Relaxed surfaces of Li2NpGe2 (I4/mmm)

Miller indices refer to the conventional cell with roughly a = 4.1 Å, c = 11.2 Å. A slab's termination, or an adsorbate's site, needn't be the most stable one. Unless it was free, the lattice is the bulk crystal's, which may come from another functional.

A (001) slab (8 Ge, 8 Li and 4 Np atoms), relaxed in RPBE with the first 12 atoms held:
20
Lattice="4.0924 0 0 0 8.2896 0 0 0 25.2065" pbc="T T F"
Ge 0 4.126 6.37
Ge 0 8.271 6.37
Np 2.046 2.053 7.483
Np 2.046 6.198 7.483
Ge 0 4.113 8.847
Ge 0 8.258 8.847
Li 0 2.043 10.521
Li 2.046 4.121 10.533
Li 0 6.188 10.521
Li 2.046 8.266 10.533
Ge 2.046 2.047 12.173
Ge 2.046 6.192 12.173
Np 0 4.109 13.414
Np 0 8.254 13.414
Ge 2.046 2.033 14.658
Ge 2.046 6.178 14.658
Li 0 2.034 16.206
Li 2.046 4.107 16.199
Li 0 6.178 16.206
Li 2.046 8.251 16.199

A (001) slab with N added as an adsorbate (16 Ge, 16 Li, 1 N and 8 Np atoms, net moment 0.6 μB), relaxed in RPBE with the first 28 atoms held:
41
Lattice="8.1847 0 0 0 8.2896 0 0 0 25.2065" pbc="T T F"
Li 0 2.034 6.501
Li 4.092 2.034 6.501
Li 2.046 4.107 6.507
Li 6.139 4.107 6.507
Li 0 6.178 6.501
Li 4.092 6.178 6.501
Li 2.046 8.251 6.507
Li 6.139 8.251 6.507
Ge 2.046 2.033 8.049
Ge 6.139 2.033 8.049
Ge 2.046 6.178 8.049
Ge 6.139 6.178 8.049
Np 0 4.109 9.293
Np 4.092 4.109 9.293
Np 0 8.254 9.293
Np 4.092 8.254 9.293
Ge 2.046 2.047 10.533
Ge 6.139 2.047 10.533
Ge 2.046 6.192 10.533
Ge 6.139 6.192 10.533
Li 0 2.043 12.186
Li 4.092 2.043 12.186
Li 2.046 4.121 12.173
Li 6.139 4.121 12.173
Li 0 6.188 12.186
Li 4.092 6.188 12.186
Li 2.046 8.266 12.173
Li 6.139 8.266 12.173
Ge 0.004 0.043 13.845
Ge 0.004 4.041 13.847
Ge 4.088 4.105 13.845
Ge 4.088 8.275 13.843
Np 2.06 2.05 15.234
Np 6.113 2.052 15.23
Np 1.975 6.196 15.153
Np 6.197 6.2 15.201
N 8.181 6.195 16.187
Ge 4.093 4.15 16.311
Ge 4.093 8.248 16.309
Ge 8.181 4.105 16.407
Ge 8.182 8.288 16.406

A (001) slab with N added as an adsorbate (16 Ge, 16 Li, 1 N and 8 Np atoms, net moment 1.4 μB), relaxed in RPBE with the first 24 atoms held:
41
Lattice="8.1847 0 0 0 8.2896 0 0 0 25.2065" pbc="T T F"
Ge 0 4.126 6.37
Ge 4.092 4.126 6.37
Ge 0 8.271 6.37
Ge 4.092 8.271 6.37
Np 2.046 2.053 7.483
Np 6.139 2.053 7.483
Np 2.046 6.198 7.483
Np 6.139 6.198 7.483
Ge 0 4.113 8.847
Ge 4.092 4.113 8.847
Ge 0 8.258 8.847
Ge 4.092 8.258 8.847
Li 0 2.043 10.521
Li 4.092 2.043 10.521
Li 2.046 4.121 10.533
Li 6.139 4.121 10.533
Li 0 6.188 10.521
Li 4.092 6.188 10.521
Li 2.046 8.266 10.533
Li 6.139 8.266 10.533
Ge 2.046 2.047 12.173
Ge 6.139 2.047 12.173
Ge 2.046 6.192 12.173
Ge 6.139 6.192 12.173
Np 4.096 8.26 13.318
Np 4.098 4.118 13.411
Np 0.001 8.262 13.401
Np 0.007 4.115 13.785
Ge 2.157 1.953 14.635
Ge 6.042 1.95 14.637
Ge 2.154 6.276 14.637
Ge 6.044 6.278 14.64
N 0.006 4.114 15.785
Li 0.007 2.208 16.197
Li 1.91 4.116 16.201
Li 6.287 4.115 16.199
Li 0.007 6.021 16.197
Li 1.941 8.261 16.239
Li 6.255 8.26 16.241
Li 4.097 2.128 16.262
Li 4.097 6.104 16.26

A (001) slab (16 Ge, 16 Li and 8 Np atoms), relaxed in RPBE with the first 24 atoms held:
40
Lattice="8.1847 0 0 0 8.2896 0 0 0 25.2065" pbc="T T F"
Ge 0 4.126 6.37
Ge 4.092 4.126 6.37
Ge 0 8.271 6.37
Ge 4.092 8.271 6.37
Np 2.046 2.053 7.483
Np 6.139 2.053 7.483
Np 2.046 6.198 7.483
Np 6.139 6.198 7.483
Ge 0 4.113 8.847
Ge 4.092 4.113 8.847
Ge 0 8.258 8.847
Ge 4.092 8.258 8.847
Li 0 2.043 10.521
Li 4.092 2.043 10.521
Li 2.046 4.121 10.533
Li 6.139 4.121 10.533
Li 0 6.188 10.521
Li 4.092 6.188 10.521
Li 2.046 8.266 10.533
Li 6.139 8.266 10.533
Ge 2.046 2.047 12.173
Ge 6.139 2.047 12.173
Ge 2.046 6.192 12.173
Ge 6.139 6.192 12.173
Np 4.091 4.115 13.401
Np 8.184 4.114 13.399
Np 0.001 8.262 13.402
Np 4.093 8.26 13.401
Ge 2.056 2.039 14.656
Ge 6.149 2.035 14.657
Ge 2.037 6.186 14.654
Ge 6.128 6.185 14.653
Li 4.099 2.026 16.207
Li 0.007 2.056 16.206
Li 2.059 4.111 16.193
Li 6.124 4.112 16.191
Li 4.086 6.194 16.205
Li 8.178 6.165 16.201
Li 2.031 8.259 16.194
Li 6.154 8.256 16.195
